Relaxed structures from a DFT study of a Si dangling bond (backed by three Si) near the interface of HfO2/SiO2 on Si(001)

They can include metastable forms and reference structures, such as a clean host or a free molecule. Learned potentials proposed many of the starting structures, and made any amorphous part.

A reaction's end (H6Hf33NO130Si122, net moment 1 μB), relaxed in r2SCAN:
292
Lattice="10.8885 0 0 0 10.8885 0 1.0762 -0.3654 37.9438" pbc="T T T"
O 2.826 2.766 0.107
H 10.547 5.621 0.165
O 8.375 8.062 0.157
Si 4.035 3.862 0.277
Si 9.479 9.261 0.255
Si 1.604 1.729 0.43
Si 2.071 7.095 0.371
Si 4.143 9.427 0.417
Si 7.208 6.979 0.506
Si 7.572 1.859 0.562
Si 9.229 3.641 0.714
Si 0.272 8.162 1.53
Si 2.848 0.066 1.611
Si 5.692 2.803 1.614
Si 8.514 0.033 1.671
Si 3.06 5.483 1.708
Si 5.656 8.222 1.733
Si 0.131 2.746 1.89
Si 8.257 5.403 1.864
Si 4.299 1.401 2.956
Si 9.794 6.813 2.997
Si 1.554 9.541 2.995
Si 7.065 9.601 3.025
Si 1.59 4.173 3.067
Si 4.365 6.827 3.122
Si 9.786 1.283 3.191
Si 6.897 4.092 3.179
Si 5.65 0.043 4.365
Si 8.354 2.706 4.411
Si 2.96 2.755 4.365
Si 0.227 5.499 4.429
Si 2.929 8.201 4.372
Si 8.422 8.195 4.358
Si 5.64 5.489 4.538
Si 0.277 10.837 4.483
Si 4.303 9.556 5.746
Si 1.626 1.384 5.769
Si 6.997 1.375 5.774
Si 4.26 4.097 5.806
Si 9.739 4.093 5.752
Si 1.583 6.857 5.771
Si 7.074 6.854 5.789
Si 9.754 9.51 5.794
Si 2.967 0.03 7.143
Si 8.374 0.007 7.105
Si 0.226 2.737 7.112
Si 5.651 2.741 7.129
Si 2.916 5.484 7.131
Si 8.407 5.459 7.144
Si 5.676 8.203 7.123
Si 0.221 8.168 7.155
Si 4.327 1.39 8.513
Si 9.73 1.372 8.464
Si 1.567 4.123 8.482
Si 7.013 4.095 8.486
Si 4.307 6.822 8.482
Si 9.756 6.814 8.525
Si 1.585 9.54 8.488
Si 7.039 9.556 8.495
Si 11.068 -0.011 9.82
Si 8.359 2.718 9.842
Si 2.964 2.793 9.826
Si 2.963 8.191 9.849
Si 5.705 0.035 9.86
Si 11.105 5.449 9.878
Si 5.66 5.456 9.852
Si 8.378 8.184 9.868
Si 1.572 1.389 11.068
Si 9.692 4.093 11.193
Si 1.594 6.829 11.21
Si 6.999 6.825 11.218
Si 4.364 9.546 11.193
Si 7.038 1.369 11.28
Si 4.326 4.114 11.264
Si 9.716 9.545 11.259
Si 2.976 0.095 12.4
Si 11.07 2.664 12.429
Si 2.973 5.522 12.6
Si 8.348 5.469 12.574
Si 5.689 8.19 12.628
Si 11.118 8.181 12.575
Si 8.338 -0.031 12.691
Si 5.686 2.737 12.653
Si 1.536 4.048 13.71
Si 1.677 9.615 13.745
Si 4.288 1.32 13.932
Si 9.793 1.332 13.925
Si 9.741 6.823 13.934
Si 7.02 4.128 14.027
Si 4.261 6.926 14.045
Si 7.009 9.491 14.155
Si 2.629 2.523 15.066
Si 10.945 5.188 15.075
Si 0.565 0.191 15.164
Si 8.736 2.975 15.187
Si 3.284 8.779 15.222
Si 5.1 10.407 15.243
Si 5.856 5.772 15.31
Si 8.244 7.854 15.46
O 1.575 1.396 15.618
O 9.852 4.089 15.687
O 7.064 6.772 15.773
H 0.847 5.814 16.159
O 3.055 3.342 16.406
O 8.178 2.196 16.515
H 5.374 -0.049 16.645
O 11.2 10.253 16.566
O 5.113 5.414 16.719
O 2.491 8.654 16.69
O 8.91 8.11 16.953
Si 1.284 9.365 17.535
O 6.465 3.55 17.898
Si 7.854 2.724 18.008
Si 2.586 3.392 17.952
O 10.026 5.923 17.988
O 1.061 3.984 18.079
Si 5.306 4.655 18.121
Si 9.785 7.514 18.192
O 11.224 8.253 18.231
O 9.215 3.482 18.509
O 2.676 1.908 18.566
O 3.819 4.223 18.638
Si 10.494 4.505 18.641
O 1.964 10.266 18.697
O 7.45 1.507 18.969
O 5.941 5.58 19.294
Si 2.065 0.771 19.518
O 9.002 7.748 19.628
O 11.451 1.29 19.886
O 6.662 10.079 19.983
O 10.718 4.757 20.216
Si 7.529 0.553 20.254
O 9.125 0.262 20.445
Si 6.376 5.191 20.806
O 2.928 0.595 20.87
Si 10.389 1.042 21.051
O 7.821 4.538 21.087
Si 9.19 7.997 21.222
Hf 5.991 8.805 21.306
O 5.274 4.158 21.438
O 6.369 6.664 21.512
O 7.071 1.219 21.646
O 10.354 8.962 21.594
O 3.244 5.764 21.665
Hf 9.712 4.473 21.821
O 10.026 2.425 21.898
O 4.14 8.238 21.892
O 7.846 8.573 22.05
O 9.315 6.587 22.079
O 2.837 3.151 22.169
Si 3.878 4.37 22.192
O 1.54 7.702 22.152
O 11.048 0.29 22.332
Si 3.004 7.19 22.372
O 5.389 10.28 22.573
Hf 3.135 1.041 22.781
O 11.283 4.821 23.146
Hf 0.685 9.241 23.124
Hf 7.571 6.638 23.327
O 2.578 9.963 23.287
Hf 6.569 0.855 23.53
O 4.891 1.961 23.58
O 1.583 1.82 23.739
O 6.459 5.011 23.822
O 3.831 4.603 23.851
Hf 10.427 1.547 23.951
O 8.4 1.988 24.005
O 8.85 4.87 23.95
O 3.335 7.209 24.048
O 5.87 7.617 24.044
Hf 4.431 9.196 24.121
Hf 1.836 3.834 24.173
Hf 10.419 6.039 24.729
O 11.452 7.834 24.661
O 10.625 10.61 24.73
O 8.718 7.456 24.784
O 6.211 10.151 24.888
Hf 7.495 3.611 25.01
Hf 5.029 5.927 24.985
O 3.707 0.34 25.06
O 10.988 3.078 25.257
O 6.57 1.675 25.543
O 1.368 5.485 25.467
Hf 4.53 2.203 25.715
O 2.706 3.017 25.902
O 5.578 4.015 25.933
Hf 2.146 7.32 26.009
O 3.705 8.776 26.027
O 6.687 6.276 26.325
O 3.749 6.025 26.511
O 8.595 9.772 26.518
O 9.777 5.998 26.605
Hf 6.813 -0.241 26.749
O 1.445 0.779 26.849
Hf 8.287 7.587 26.777
Hf 10.513 10.425 26.784
O 7.984 3.759 26.906
O 1.269 9.123 26.867
Hf 3.011 10.477 26.9
O 9.913 1.456 27.032
Hf 0.927 2.718 27.153
O 4.678 0.897 27.352
O 6.487 8.821 27.553
Hf 6.494 4.917 27.888
O 9.96 7.944 28.02
O 1.932 6.905 28.071
O 7.253 1.135 28.187
O 10.376 3.915 28.2
O 2.224 3.794 28.322
Hf 8.863 2.497 28.373
O 4.888 3.673 28.456
Hf 3.365 5.473 28.495
O 8.009 6.171 28.547
Hf 9.942 5.856 28.745
O 5.211 6.392 28.848
O 2.758 9.721 28.864
O 10.605 10.335 28.87
Hf 11.707 8.512 28.974
Hf 5.582 1.881 29.197
O 0.907 1.868 29.35
O 7.28 3.465 29.401
Hf 5.76 8.33 29.381
O 5.398 10.487 29.656
O 3.712 1.507 29.894
O 11.056 6.933 30.112
Hf 2.34 2.968 30.199
O 9.261 1.879 30.27
O 2.893 5.111 30.386
O 7.37 8.202 30.369
Hf 3.594 10.366 30.512
Hf 10.878 0.488 30.583
O 9.521 4.664 30.736
O 4.397 8.471 30.881
O 0.9 9.36 30.883
O 5.83 2.495 31.237
Hf 7.908 3.234 31.387
O 1.921 0.857 31.6
O 1.041 3.685 31.657
Si 10.564 4.505 31.949
Si 7.7 8.396 31.939
O 3.485 3.375 32.074
O 7.058 4.916 32.078
Hf 11.153 7.862 32.133
O 2.387 7.203 32.249
O 9.162 7.836 32.202
O 9.863 0.091 32.282
O 7.446 9.94 32.319
Si 4.812 2.586 32.514
Hf 2.504 5.179 32.464
O 7.789 1.697 32.618
O 11.222 5.809 32.626
O 3.186 9.828 32.682
O 6.49 7.577 32.755
Si 8.388 0.239 32.928
O 4.233 1.104 32.881
Hf 4.052 7.952 32.932
Si 2.72 0.463 32.984
O 4.711 5.936 32.95
O 9.745 3.589 33.053
Si 6.361 5.925 33.094
O 5.42 3.293 33.851
O 11.194 8.701 33.929
O 1.886 0.753 34.304
O 2.429 5.213 34.435
O 7.179 5.817 34.507
O 8.231 0.062 34.553
Si 9.938 3.403 34.701
O 3.406 7.653 34.798
O 11.456 2.852 35.114
O 8.713 2.519 35.206
O 9.259 7.437 35.231
O 3.446 2.525 35.314
O 9.631 4.884 35.302
Si 1.929 1.909 35.444
Si 5.081 2.78 35.381
Si 2.457 6.487 35.432
Si 10.748 8.131 35.362
O 6.156 1.542 35.536
Si 8.463 6.05 35.481
Si 7.774 1.235 35.57
O 11.816 6.965 35.737
O 5.414 3.806 36.602
O 10.804 9.218 36.592
H 10.867 4.881 36.712
O 1.85 1.253 36.919
O 2.905 5.934 36.898
O 7.868 5.982 36.985
O 8.18 0.83 37.065
H 1.36 4.11 37.148
H 5.877 9.649 37.161
N 11.368 4.47 37.507
O 4.146 7.928 37.843

A reaction's end (H6Hf33NO130Si122, net moment 1 μB), relaxed in r2SCAN:
292
Lattice="10.8885 0 0 0 10.8885 0 1.0762 -0.3654 37.9438" pbc="T T T"
O 3.045 8.341 0.007
O 2.817 2.761 0.106
H 8.37 2.688 0.188
O 8.341 8.087 0.152
Si 9.471 9.254 0.244
Si 4.029 3.849 0.265
Si 1.595 1.727 0.429
Si 2.053 7.092 0.353
Si 7.297 1.559 0.502
Si 7.188 6.993 0.496
Si 4.145 9.459 0.459
Si 9.666 4.075 0.57
Si 0.26 8.149 1.518
Si 2.838 0.086 1.648
Si 5.636 2.743 1.632
Si 3.043 5.474 1.696
Si 8.464 10.86 1.7
Si 8.305 5.443 1.827
Si 5.651 8.223 1.76
Si 0.149 2.778 1.894
Si 4.258 1.403 3.017
Si 9.789 6.842 3.014
Si 1.528 9.54 2.989
Si 9.745 1.315 3.147
Si 6.942 4.068 3.105
Si 1.612 4.166 3.092
Si 4.351 6.811 3.114
Si 7.052 9.562 3.083
Si 5.637 0.037 4.39
Si 8.347 2.711 4.429
Si 2.95 2.764 4.423
Si 0.223 5.501 4.426
Si 2.915 8.197 4.377
Si 8.425 8.186 4.41
Si 0.24 -0.027 4.458
Si 5.666 5.455 4.492
Si 1.594 1.382 5.782
Si 6.987 1.376 5.788
Si 4.283 4.105 5.818
Si 9.738 4.099 5.761
Si 7.064 6.826 5.795
Si 1.572 6.855 5.778
Si 4.287 9.548 5.759
Si 9.749 9.534 5.81
Si 8.367 0.018 7.125
Si 0.209 2.738 7.13
Si 5.651 2.743 7.15
Si 2.921 5.489 7.135
Si 5.665 8.189 7.128
Si 2.946 0.025 7.15
Si 8.398 5.449 7.16
Si 0.216 8.176 7.162
Si 4.313 1.388 8.517
Si 9.717 1.38 8.488
Si 1.567 4.126 8.484
Si 7.012 4.09 8.509
Si 4.299 6.822 8.498
Si 9.748 6.819 8.529
Si 1.577 9.539 8.504
Si 7.029 9.551 8.497
Si 11.059 -0.01 9.833
Si 2.956 2.794 9.834
Si 5.693 0.031 9.863
Si 8.352 2.718 9.87
Si 5.653 5.456 9.865
Si 11.101 5.454 9.88
Si 2.955 8.192 9.864
Si 8.37 8.185 9.875
Si 1.565 1.391 11.077
Si 9.69 4.099 11.203
Si 1.585 6.829 11.22
Si 6.993 6.827 11.227
Si 4.356 9.549 11.203
Si 7.024 1.364 11.291
Si 4.318 4.113 11.274
Si 9.707 9.545 11.269
Si 2.969 0.098 12.409
Si 11.064 2.667 12.437
Si 2.965 5.522 12.607
Si 8.343 5.473 12.582
Si 5.682 8.193 12.636
Si 11.11 8.182 12.584
Si 8.328 -0.032 12.701
Si 5.676 2.735 12.662
Si 1.53 4.05 13.718
Si 1.669 9.617 13.751
Si 4.279 1.321 13.943
Si 9.785 1.334 13.929
Si 9.734 6.826 13.943
Si 7.013 4.13 14.032
Si 4.253 6.928 14.049
Si 7 9.492 14.164
Si 2.62 2.524 15.073
Si 10.939 5.191 15.083
Si 0.555 0.192 15.17
Si 8.729 2.977 15.191
Si 3.275 8.779 15.228
Si 5.847 5.774 15.314
Si 5.091 10.407 15.253
Si 8.235 7.855 15.466
O 1.565 1.398 15.623
O 9.845 4.09 15.69
O 7.056 6.771 15.777
H 0.842 5.815 16.166
O 3.048 3.345 16.41
O 8.171 2.196 16.516
O 11.191 10.251 16.569
H 5.365 -0.05 16.655
O 5.098 5.419 16.719
O 2.481 8.652 16.694
O 8.902 8.115 16.956
Si 1.275 9.365 17.539
O 6.458 3.559 17.887
Si 7.844 2.728 18.008
Si 2.578 3.394 17.957
O 10.016 5.924 17.984
O 1.052 3.985 18.08
Si 5.297 4.659 18.121
Si 9.775 7.514 18.194
O 11.215 8.253 18.235
O 9.206 3.484 18.508
O 2.67 1.909 18.565
O 3.811 4.225 18.641
Si 10.485 4.507 18.642
O 1.956 10.268 18.697
O 7.431 1.514 18.966
O 5.933 5.584 19.291
Si 2.057 0.773 19.519
O 8.989 7.747 19.626
O 11.443 1.294 19.881
O 6.655 10.08 19.975
Si 7.52 0.555 20.247
O 10.709 4.764 20.214
O 9.116 0.269 20.431
Si 6.368 5.196 20.804
O 2.92 0.596 20.869
Si 10.378 1.046 21.045
O 7.812 4.541 21.081
Si 9.179 8.001 21.219
Hf 5.981 8.809 21.302
O 5.265 4.163 21.432
O 6.362 6.67 21.507
O 7.063 1.22 21.639
O 10.345 8.967 21.583
O 3.234 5.767 21.656
Hf 9.702 4.477 21.819
O 10.016 2.43 21.891
O 4.13 8.241 21.879
O 7.837 8.58 22.047
O 9.305 6.592 22.076
O 1.53 7.707 22.141
O 2.827 3.154 22.162
Si 3.868 4.374 22.185
O 11.035 0.294 22.326
Si 2.994 7.194 22.362
O 5.375 10.287 22.564
Hf 3.127 1.045 22.781
O 11.274 4.826 23.139
Hf 0.674 9.244 23.116
Hf 7.562 6.645 23.325
O 2.566 9.965 23.28
Hf 6.557 0.861 23.523
O 4.883 1.97 23.571
O 1.571 1.824 23.732
O 3.82 4.608 23.844
O 6.45 5.017 23.812
Hf 10.416 1.551 23.946
O 8.84 4.875 23.944
O 8.389 1.992 23.997
O 3.326 7.215 24.038
O 5.861 7.624 24.035
Hf 4.42 9.201 24.112
Hf 1.825 3.839 24.167
O 11.443 7.836 24.65
Hf 10.411 6.042 24.724
O 10.612 10.612 24.72
O 8.711 7.461 24.78
O 6.201 10.157 24.877
O 3.696 0.349 25.043
Hf 7.485 3.616 25.001
Hf 5.018 5.933 24.976
O 10.975 3.085 25.25
O 6.559 1.68 25.535
O 1.359 5.489 25.46
Hf 4.519 2.212 25.708
O 2.694 3.021 25.894
O 5.568 4.021 25.922
Hf 2.136 7.326 26
O 3.693 8.783 26.017
O 6.68 6.28 26.314
O 3.738 6.031 26.5
O 8.585 9.775 26.512
O 9.773 6.002 26.602
Hf 6.804 -0.232 26.737
O 1.43 0.786 26.836
Hf 8.28 7.59 26.772
Hf 10.502 10.432 26.776
O 7.974 3.762 26.895
O 1.255 9.127 26.855
Hf 2.996 10.486 26.885
O 9.899 1.462 27.021
Hf 0.912 2.724 27.148
O 4.662 0.904 27.339
O 6.469 8.826 27.527
Hf 6.486 4.919 27.877
O 9.948 7.945 28.019
O 1.922 6.911 28.061
O 7.238 1.143 28.176
O 10.361 3.92 28.204
O 2.21 3.795 28.314
Hf 8.85 2.497 28.368
O 4.878 3.68 28.441
Hf 3.353 5.472 28.484
O 8.002 6.167 28.539
Hf 9.932 5.859 28.744
O 5.199 6.395 28.831
O 2.739 9.737 28.846
O 10.593 10.338 28.858
Hf 11.697 8.517 28.965
Hf 5.568 1.887 29.191
O 0.887 1.875 29.34
Hf 5.739 8.333 29.348
O 7.271 3.476 29.392
O 5.385 10.506 29.639
O 3.692 1.526 29.881
O 11.046 6.936 30.108
Hf 2.312 2.979 30.202
O 9.241 1.876 30.261
O 7.352 8.174 30.327
O 2.863 5.119 30.37
Hf 3.578 10.388 30.49
Hf 10.867 0.491 30.572
O 9.512 4.648 30.781
O 4.373 8.481 30.833
O 0.891 9.367 30.872
O 5.817 2.509 31.227
Hf 7.895 3.251 31.379
O 1.906 0.877 31.595
O 1.024 3.686 31.681
Si 7.687 8.409 31.889
Si 10.542 4.49 32.009
O 3.473 3.397 32.053
O 7.05 4.931 32.072
Hf 11.144 7.866 32.123
O 2.376 7.216 32.223
O 9.15 7.868 32.175
O 7.425 9.968 32.205
O 9.849 0.093 32.263
Si 4.797 2.612 32.501
Hf 2.482 5.195 32.453
O 7.78 1.716 32.616
O 11.205 5.816 32.645
O 3.192 9.852 32.639
O 6.489 7.602 32.731
Si 8.36 0.241 32.871
O 4.222 1.133 32.879
O 4.714 5.961 32.924
Hf 4.061 7.968 32.875
Si 2.715 0.478 32.975
O 9.732 3.581 33.125
Si 6.362 5.949 33.085
O 5.391 3.332 33.838
O 11.189 8.698 33.922
O 1.9 0.746 34.31
O 2.469 5.27 34.414
O 8.166 0 34.479
O 7.178 5.844 34.496
O 3.438 7.738 34.746
Si 9.918 3.361 34.783
O 11.447 2.819 35.125
O 9.303 7.388 35.24
O 8.746 2.389 35.304
O 3.423 2.547 35.322
Si 5.058 2.788 35.356
O 9.561 4.82 35.383
Si 2.531 6.552 35.397
Si 10.768 8.124 35.36
Si 7.708 1.142 35.523
O 6.112 1.533 35.46
Si 1.915 1.906 35.457
Si 8.455 6.029 35.496
O 11.893 7.015 35.752
O 5.428 3.779 36.597
O 10.791 9.221 36.586
O 3.092 6.025 36.819
O 1.857 1.217 36.922
O 7.933 0.551 37.003
H 11.455 5.4 36.968
O 7.807 6.023 36.984
H 5.858 9.656 37.184
H 1.805 4.358 37.28
N 11.798 4.69 37.601

A reaction's end (H6Hf33NO130Si122, net moment 1 μB), relaxed in r2SCAN:
292
Lattice="10.8885 0 0 0 10.8885 0 1.0762 -0.3654 37.9438" pbc="T T T"
O 2.824 2.77 0.107
H 10.545 5.62 0.167
O 8.374 8.064 0.158
Si 4.034 3.865 0.277
Si 9.479 9.262 0.255
Si 1.603 1.732 0.429
Si 2.07 7.096 0.371
Si 4.141 9.43 0.417
Si 7.207 6.98 0.505
Si 7.572 1.861 0.562
Si 9.228 3.642 0.715
Si 0.271 8.163 1.53
Si 2.846 0.069 1.611
Si 5.691 2.805 1.614
Si 8.513 0.035 1.671
Si 3.059 5.485 1.708
Si 5.655 8.224 1.732
Si 0.13 2.748 1.89
Si 8.256 5.405 1.864
Si 4.298 1.404 2.956
Si 9.793 6.815 2.997
Si 1.553 9.543 2.995
Si 7.063 9.602 3.024
Si 1.588 4.175 3.068
Si 4.364 6.829 3.122
Si 9.785 1.285 3.191
Si 6.895 4.093 3.18
Si 5.648 0.045 4.365
Si 8.353 2.708 4.411
Si 2.959 2.757 4.365
Si 0.226 5.501 4.43
Si 2.928 8.202 4.373
Si 8.421 8.197 4.358
Si 5.638 5.491 4.538
Si 0.276 10.838 4.483
Si 4.301 9.558 5.746
Si 1.625 1.386 5.769
Si 6.996 1.376 5.773
Si 4.258 4.099 5.807
Si 9.737 4.095 5.752
Si 1.581 6.859 5.771
Si 7.073 6.855 5.789
Si 9.752 9.512 5.794
Si 2.965 0.031 7.143
Si 8.372 0.009 7.105
Si 0.224 2.738 7.112
Si 5.649 2.742 7.128
Si 2.914 5.485 7.132
Si 8.405 5.46 7.144
Si 5.675 8.204 7.123
Si 0.218 8.169 7.155
Si 4.325 1.391 8.513
Si 9.728 1.374 8.464
Si 1.565 4.125 8.483
Si 7.011 4.096 8.486
Si 4.305 6.823 8.482
Si 9.754 6.815 8.526
Si 1.583 9.541 8.488
Si 7.037 9.557 8.495
Si 11.066 -0.011 9.82
Si 8.357 2.719 9.842
Si 2.961 2.794 9.826
Si 2.96 8.192 9.849
Si 5.702 0.036 9.861
Si 5.657 5.457 9.852
Si 11.102 5.45 9.879
Si 8.376 8.185 9.868
Si 1.57 1.39 11.068
Si 9.689 4.093 11.193
Si 1.592 6.83 11.21
Si 6.997 6.825 11.218
Si 4.362 9.547 11.193
Si 7.035 1.369 11.28
Si 4.324 4.114 11.264
Si 9.714 9.545 11.259
Si 2.973 0.095 12.4
Si 11.067 2.664 12.43
Si 2.97 5.522 12.6
Si 8.345 5.469 12.575
Si 5.687 8.19 12.628
Si 11.116 8.181 12.575
Si 8.336 -0.031 12.692
Si 5.683 2.737 12.653
Si 1.535 4.048 13.71
Si 1.674 9.615 13.746
Si 4.286 1.32 13.932
Si 9.792 1.332 13.926
Si 9.739 6.823 13.934
Si 7.018 4.128 14.029
Si 4.259 6.926 14.045
Si 7.006 9.491 14.155
Si 2.627 2.523 15.066
Si 10.943 5.188 15.075
Si 0.563 0.191 15.165
Si 8.734 2.975 15.188
Si 3.282 8.778 15.222
Si 5.097 10.407 15.243
Si 5.853 5.773 15.31
Si 8.243 7.853 15.461
O 1.573 1.396 15.618
O 9.85 4.089 15.687
O 7.062 6.772 15.773
H 0.845 5.814 16.159
O 3.055 3.342 16.406
O 8.179 2.194 16.517
H 5.367 -0.05 16.646
O 11.199 10.253 16.567
O 5.11 5.416 16.72
O 2.491 8.655 16.691
O 8.909 8.109 16.953
Si 1.283 9.365 17.536
O 6.47 3.556 17.895
Si 7.856 2.724 18.009
Si 2.587 3.391 17.952
O 10.025 5.922 17.989
O 1.063 3.984 18.08
Si 5.307 4.656 18.121
Si 9.784 7.513 18.192
O 11.223 8.252 18.231
O 9.217 3.48 18.51
O 2.676 1.906 18.565
O 3.821 4.219 18.639
Si 10.495 4.504 18.642
O 1.962 10.265 18.699
O 7.445 1.511 18.971
O 5.94 5.58 19.295
Si 2.065 0.77 19.519
O 9.002 7.748 19.628
O 0.563 1.292 19.887
O 6.662 10.08 19.984
O 10.719 4.757 20.216
Si 7.529 0.554 20.255
O 9.125 0.264 20.443
Si 6.377 5.192 20.807
O 2.929 0.595 20.871
Si 10.389 1.042 21.052
O 7.822 4.539 21.087
Si 9.19 7.997 21.222
Hf 5.991 8.806 21.307
O 5.275 4.159 21.439
O 6.37 6.665 21.513
O 7.072 1.219 21.648
O 10.355 8.963 21.593
O 3.246 5.764 21.665
Hf 9.713 4.474 21.821
O 10.027 2.425 21.899
O 4.141 8.238 21.893
O 9.316 6.588 22.079
O 7.847 8.574 22.051
O 2.838 3.151 22.169
Si 3.88 4.371 22.192
O 1.541 7.702 22.153
O 11.047 0.291 22.333
Si 3.005 7.19 22.373
O 5.389 10.281 22.574
Hf 3.137 1.041 22.782
O 11.284 4.821 23.146
Hf 0.686 9.241 23.124
Hf 7.572 6.638 23.328
O 2.578 9.963 23.287
Hf 6.57 0.855 23.531
O 4.892 1.961 23.581
O 1.584 1.82 23.739
O 6.46 5.011 23.822
O 3.832 4.604 23.852
Hf 10.427 1.548 23.951
O 8.4 1.988 24.006
O 8.851 4.87 23.951
O 3.336 7.21 24.049
O 5.871 7.618 24.044
Hf 4.431 9.197 24.122
Hf 1.837 3.834 24.173
Hf 10.42 6.039 24.729
O 11.453 7.835 24.661
O 10.626 10.61 24.73
O 8.719 7.457 24.785
O 6.212 10.151 24.889
Hf 7.496 3.612 25.011
Hf 5.03 5.928 24.985
O 3.708 0.34 25.06
O 10.989 3.078 25.258
O 6.571 1.675 25.544
O 1.369 5.485 25.468
Hf 4.531 2.203 25.716
O 2.707 3.017 25.902
O 5.579 4.015 25.934
Hf 2.147 7.32 26.009
O 3.706 8.776 26.028
O 6.688 6.276 26.325
O 3.75 6.025 26.512
O 8.596 9.772 26.519
O 9.778 5.998 26.605
Hf 6.814 -0.24 26.75
O 1.446 0.779 26.85
Hf 8.289 7.588 26.778
Hf 10.514 10.425 26.784
O 7.985 3.759 26.906
O 1.27 9.123 26.868
Hf 3.012 10.477 26.9
O 9.914 1.456 27.032
Hf 0.928 2.719 27.153
O 4.68 0.897 27.352
O 6.488 8.821 27.553
Hf 6.496 4.917 27.888
O 9.961 7.944 28.021
O 1.933 6.906 28.072
O 7.255 1.135 28.188
O 10.378 3.915 28.2
O 2.225 3.794 28.323
Hf 8.865 2.497 28.373
O 4.889 3.673 28.456
Hf 3.366 5.473 28.496
O 8.011 6.172 28.548
Hf 9.943 5.856 28.746
O 5.213 6.392 28.849
O 2.759 9.721 28.865
O 10.606 10.335 28.87
Hf 11.709 8.513 28.974
Hf 5.584 1.881 29.198
O 0.908 1.868 29.35
O 7.282 3.466 29.402
Hf 5.762 8.329 29.381
O 5.4 10.486 29.656
O 3.713 1.507 29.894
O 11.058 6.933 30.113
Hf 2.342 2.968 30.2
O 9.262 1.879 30.271
O 2.894 5.111 30.387
O 7.372 8.202 30.37
Hf 3.596 10.366 30.512
Hf 10.879 0.489 30.584
O 9.523 4.665 30.735
O 4.398 8.47 30.88
O 0.901 9.36 30.883
O 5.832 2.496 31.237
Hf 7.909 3.234 31.387
O 1.923 0.857 31.601
O 1.042 3.685 31.656
Si 10.565 4.506 31.948
Si 7.702 8.396 31.939
O 3.487 3.374 32.074
O 7.059 4.916 32.078
Hf 11.155 7.862 32.133
O 2.388 7.203 32.25
O 9.163 7.836 32.203
O 9.864 0.092 32.283
O 7.448 9.94 32.32
Si 4.814 2.587 32.514
Hf 2.505 5.179 32.465
O 7.789 1.697 32.619
O 11.223 5.809 32.627
O 3.188 9.828 32.681
O 6.492 7.577 32.755
Si 8.389 0.24 32.929
O 4.235 1.105 32.882
Hf 4.054 7.952 32.932
Si 2.722 0.463 32.984
O 4.712 5.936 32.95
O 9.745 3.589 33.051
Si 6.363 5.925 33.094
O 5.421 3.295 33.851
O 11.196 8.703 33.929
O 1.889 0.751 34.305
O 2.432 5.213 34.436
O 7.181 5.818 34.506
O 8.233 0.063 34.553
Si 9.94 3.404 34.699
O 3.41 7.653 34.798
O 11.458 2.852 35.109
O 8.716 2.519 35.207
O 9.262 7.438 35.232
O 3.447 2.527 35.314
O 9.633 4.885 35.299
Si 1.93 1.91 35.443
Si 5.083 2.782 35.38
Si 2.46 6.487 35.432
Si 10.751 8.133 35.362
O 6.157 1.544 35.535
Si 8.465 6.051 35.48
Si 7.775 1.236 35.57
O 11.82 6.967 35.735
O 5.414 3.807 36.602
O 10.805 9.218 36.592
H 10.862 4.883 36.714
O 1.849 1.256 36.918
O 2.908 5.934 36.898
O 7.871 5.981 36.984
O 8.18 0.831 37.065
H 1.357 4.111 37.145
H 5.874 9.651 37.161
N 11.365 4.471 37.507
O 4.144 7.93 37.843
